Relaxed surfaces of YSi2Pd (Cmcm)

Miller indices refer to the conventional cell with roughly a = 4.1 Å, b = 16.9 Å, c = 4.0 Å. A slab's termination, or an adsorbate's site, needn't be the most stable one. Unless it was free, the lattice is the bulk crystal's, which may come from another functional.

A (131) slab (8 Pd, 16 Si and 8 Y atoms), relaxed in r2SCAN+rVV10:
32
Lattice="5.8046 0 0 1.5016 9.4631 0 0 0 24.4191" pbc="T T F"
Si 5.085 4.543 7.584
Si 6.657 8.265 7.995
Y 2.116 5.627 8.307
Pd 0.65 2.777 8.398
Pd 3.634 2.831 8.421
Si 5.005 6.658 8.517
Y 3.635 9.323 8.617
Si 5.022 0.908 8.976
Si 2.114 3.2 10.196
Si 3.678 6.967 10.54
Y 5.028 4.315 10.796
Pd 0.663 1.395 10.933
Pd 3.57 1.409 10.896
Y 6.522 7.953 11.104
Si 2.112 5.298 11.261
Si 3.619 9.035 11.618
Si 4.987 1.881 12.801
Si 6.494 5.618 13.158
Y 2.084 2.963 13.315
Pd 3.534 0.044 13.523
Pd 0.637 0.058 13.486
Y 3.578 6.602 13.623
Si 4.928 3.949 13.879
Si 6.492 7.716 14.223
Si 2.082 0.545 15.443
Y 4.971 1.593 15.802
Si 3.601 4.258 15.902
Pd 2.151 8.139 16.021
Pd 4.972 8.085 15.998
Y 6.491 5.289 16.112
Si 1.949 2.651 16.424
Si 3.521 6.373 16.835

A (150) slab (8 Pd, 16 Si and 8 Y atoms), relaxed in r2SCAN+rVV10:
32
Lattice="4.1282 0 0 0 13.2164 0 0 0 24.394" pbc="T T F"
Si 1.032 5.175 7.789
Pd 3.096 10.614 7.952
Si 3.096 13.076 7.955
Y 1.032 2.104 8.388
Y 3.096 7.343 8.402
Si 1.032 9.601 8.424
Si 3.096 4.336 8.676
Pd 1.032 12.212 8.866
Pd 3.096 0.455 10.291
Si 1.032 8.297 10.439
Si 3.096 2.909 10.542
Y 1.032 5.235 10.92
Y 3.096 10.521 10.896
Si 1.032 12.863 11.223
Si 3.096 7.525 11.355
Pd 1.032 2.065 11.517
Pd 3.096 3.617 12.877
Si 1.032 11.374 13.039
Si 3.096 6.036 13.171
Y 3.096 0.447 13.474
Y 1.032 8.378 13.498
Si 1.032 2.773 13.852
Si 3.096 10.602 13.955
Pd 1.032 5.227 14.103
Pd 3.096 6.686 15.528
Si 1.032 1.346 15.718
Y 3.096 3.578 16.006
Si 3.096 9.298 15.97
Y 1.032 11.556 15.992
Si 1.032 5.823 16.439
Pd 1.032 8.285 16.442
Si 3.096 0.507 16.605

A (061) slab (10 Pd, 20 Si and 10 Y atoms), relaxed in r2SCAN+rVV10:
40
Lattice="4.0807 0 0 2.0403 14.9659 0 0 0 25.7148" pbc="T T F"
Si 4.081 3.563 7.725
Pd 4.081 6.033 7.942
Y 2.04 1.264 8.031
Si 2.04 13.964 8.066
Si 2.04 11.556 8.198
Si 2.04 7.085 8.44
Y 4.081 9.334 8.619
Pd 2.04 4.346 8.738
Si 4.081 0.267 10.04
Pd 4.081 2.749 10.002
Y 4.081 12.904 10.152
Si 2.04 10.638 10.39
Si 2.04 8.212 10.549
Y 4.081 5.892 10.894
Si 2.04 3.518 11.039
Pd 2.04 1.085 11.182
Si 2.04 11.926 12.329
Pd 2.04 14.353 12.289
Y 4.081 9.513 12.466
Si 2.04 7.209 12.73
Si 2.04 4.828 12.985
Y 4.081 2.524 13.249
Si 2.04 0.112 13.386
Pd 4.081 12.65 13.425
Pd 2.04 10.952 14.533
Si 2.04 8.52 14.675
Y 4.081 6.145 14.821
Si 2.04 3.826 15.166
Si 2.04 1.4 15.325
Y 2.04 14.1 15.563
Pd 4.081 9.288 15.713
Si 4.081 11.77 15.675
Pd 2.04 7.691 16.977
Y 4.081 2.704 17.096
Si 2.04 4.952 17.275
Si 2.04 0.482 17.517
Si 4.081 13.039 17.648
Y 2.04 10.773 17.684
Pd 4.081 6.005 17.772
Si 4.081 8.475 17.99

A (021) slab (6 Pd, 12 Si and 6 Y atoms), relaxed in r2SCAN+rVV10:
24
Lattice="4.0807 0 0 2.0403 9.3618 0 0 0 26.044" pbc="T T F"
Y 2.041 2.791 8.018
Pd 4.081 9.038 8.642
Si 4.081 0.801 8.738
Si 4.081 4.715 8.664
Si 4.081 6.839 9.646
Si 4.082 2.794 10.07
Pd 2.041 8.008 10.196
Y 2.041 4.882 11.031
Y 2.04 0.985 11.38
Pd 4.081 7.19 12.043
Si 4.081 3.083 12.412
Si 2.04 8.332 12.609
Si 4.081 5.19 13.435
Si 4.081 1.078 13.632
Pd 2.04 6.332 14.001
Y 2.04 3.175 14.664
Y 4.08 8.64 15.013
Pd 4.08 5.514 15.849
Si 4.079 1.366 15.974
Si 2.04 6.683 16.398
Si 4.08 3.36 17.306
Pd 2.04 4.484 17.402
Si 2.04 8.807 17.38
Y 2.04 1.369 18.026

A (001) slab (6 Pd, 12 Si and 6 Y atoms), relaxed in r2SCAN+rVV10:
24
Lattice="4.0807 0 0 2.0403 8.4024 0 0 0 25.6205" pbc="T T F"
Si 2.041 2.875 7.576
Si 2.041 0.494 7.661
Pd 4.081 4.043 7.793
Y 2.04 6.772 7.916
Y 4.081 1.691 9.725
Pd 2.04 4.196 9.699
Si 4.08 5.504 9.706
Si 4.081 7.843 9.777
Si 2.041 0.626 11.797
Si 2.04 2.942 11.777
Pd 4.081 4.215 11.756
Y 2.04 6.721 11.804
Y 4.081 1.681 13.816
Si 4.081 5.461 13.843
Si 4.08 7.777 13.823
Pd 2.04 4.187 13.864
Si 2.04 0.56 15.844
Si 2.041 2.898 15.914
Pd 4.081 4.206 15.921
Y 2.04 6.712 15.896
Y 4.081 1.63 17.704
Pd 2.04 4.359 17.828
Si 4.08 5.528 18.044
Si 4.08 7.909 17.959

A (041) slab (8 Pd, 16 Si and 8 Y atoms), relaxed in r2SCAN+rVV10:
32
Lattice="4.0807 0 0 2.0403 11.78 0 0 0 26.4189" pbc="T T F"
Si 4.081 4.609 7.752
Pd 4.081 11.059 8.31
Y 2.04 2.572 8.476
Si 4.081 8.638 8.615
Si 4.081 0.332 8.728
Y 2.04 6.306 9.221
Pd 2.04 9.567 9.431
Si 4.081 4.151 10.004
Si 4.081 1.818 10.593
Pd 4.081 8.243 10.977
Y 4.081 11.476 11.314
Si 4.081 5.861 11.586
Si 2.04 9.171 11.846
Y 2.04 3.533 12.203
Pd 2.04 6.827 12.472
Si 4.081 1.358 12.923
Si 2.04 10.835 13.496
Pd 4.081 5.366 13.947
Y 4.081 8.66 14.216
Si 4.081 3.022 14.573
Si 2.04 6.332 14.832
Y 2.04 0.717 15.105
Pd 2.04 3.95 15.442
Si 2.04 10.375 15.826
Si 2.04 8.042 16.415
Pd 4.081 2.626 16.988
Y 4.081 5.887 17.198
Si 4.081 0.081 17.691
Si 2.04 3.556 17.804
Y 4.081 9.621 17.942
Pd 2.04 1.134 18.109
Si 2.04 7.584 18.667

A (151) slab (10 Pd, 20 Si and 10 Y atoms), relaxed in r2SCAN+rVV10 with the first 16 atoms held:
40
Lattice="5.8046 0 0 -1.3671 11.1014 0 0 0 25.9872" pbc="T T F"
Si 3.603 5.376 11.029
Si 2.135 3.55 11.369
Y 0.7 6.208 11.748
Si 3.636 10.991 12.043
Pd -0.734 9.072 12.303
Pd 2.168 9.058 12.291
Si 3.603 7.139 12.552
Y 2.101 0.821 12.847
Si 0.667 3.479 13.226
Si 5.003 1.653 13.566
Y 3.569 4.312 13.944
Si 0.7 9.094 14.24
Pd -0.768 7.162 14.488
Pd 2.135 7.175 14.5
Si 0.667 5.243 14.748
Y 3.603 10.026 15.044
Si 5.081 3.749 7.498
Pd 0.648 1.874 8.007
Pd 3.645 1.925 8.035
Si 5.021 0.038 8.292
Y 2.109 4.627 8.557
Si 0.813 7.214 8.793
Si 4.999 5.49 9.039
Y 3.633 8.097 9.622
Si 2.127 1.777 9.842
Pd -0.69 10.944 10.14
Pd 2.165 10.929 10.108
Si 0.709 8.948 10.313
Y 5.034 2.749 10.69
Si 3.521 1.624 15.409
Si 0.651 10.88 15.714
Y 0.649 2.418 16.106
Si 3.606 7.186 16.519
Pd 2.169 5.22 16.589
Pd 4.967 5.18 16.586
Si 3.525 3.284 17.105
Y 0.688 8.175 17.084
Si -0.654 10.868 17.737
Si 3.56 9.067 17.928
Y 3.582 0.521 18.066

A (170) slab (10 Pd, 20 Si and 10 Y atoms), relaxed in r2SCAN+rVV10:
40
Lattice="4.1282 0 0 0 16.5706 0 0 0 24.82" pbc="T T F"
Si 3.096 13.479 7.731
Si 3.096 1.362 7.774
Y 1.032 15.803 7.853
Pd 3.096 11.057 8.008
Si 1.032 5.7 8.643
Si 1.032 10.174 8.678
Pd 1.032 12.755 8.756
Y 3.096 7.912 8.972
Y 1.032 2.656 9.559
Si 3.096 5.006 9.671
Si 3.096 0.321 9.81
Pd 3.096 14.435 9.94
Si 1.032 9.151 10.833
Y 3.096 11.397 10.979
Si 1.032 13.778 10.967
Pd 1.032 16.198 10.971
Si 3.096 3.795 11.685
Y 1.032 6.203 11.748
Si 3.096 8.533 11.854
Pd 3.096 1.366 12.009
Pd 1.032 3.166 12.811
Si 1.032 12.57 12.966
Si 1.032 0.738 13.135
Y 3.096 14.9 13.072
Pd 3.096 4.905 13.849
Y 1.032 9.706 13.841
Si 3.096 7.325 13.853
Si 3.096 11.952 13.987
Pd 1.032 6.668 14.88
Si 1.032 4.211 15.01
Si 1.032 16.097 15.149
Y 3.096 1.877 15.261
Y 1.032 13.191 15.848
Pd 3.096 8.348 16.064
Si 3.096 10.928 16.142
Si 3.096 15.403 16.177
Pd 1.032 10.046 16.812
Si 1.032 3.17 17.046
Y 3.096 5.299 16.967
Si 1.032 7.624 17.089
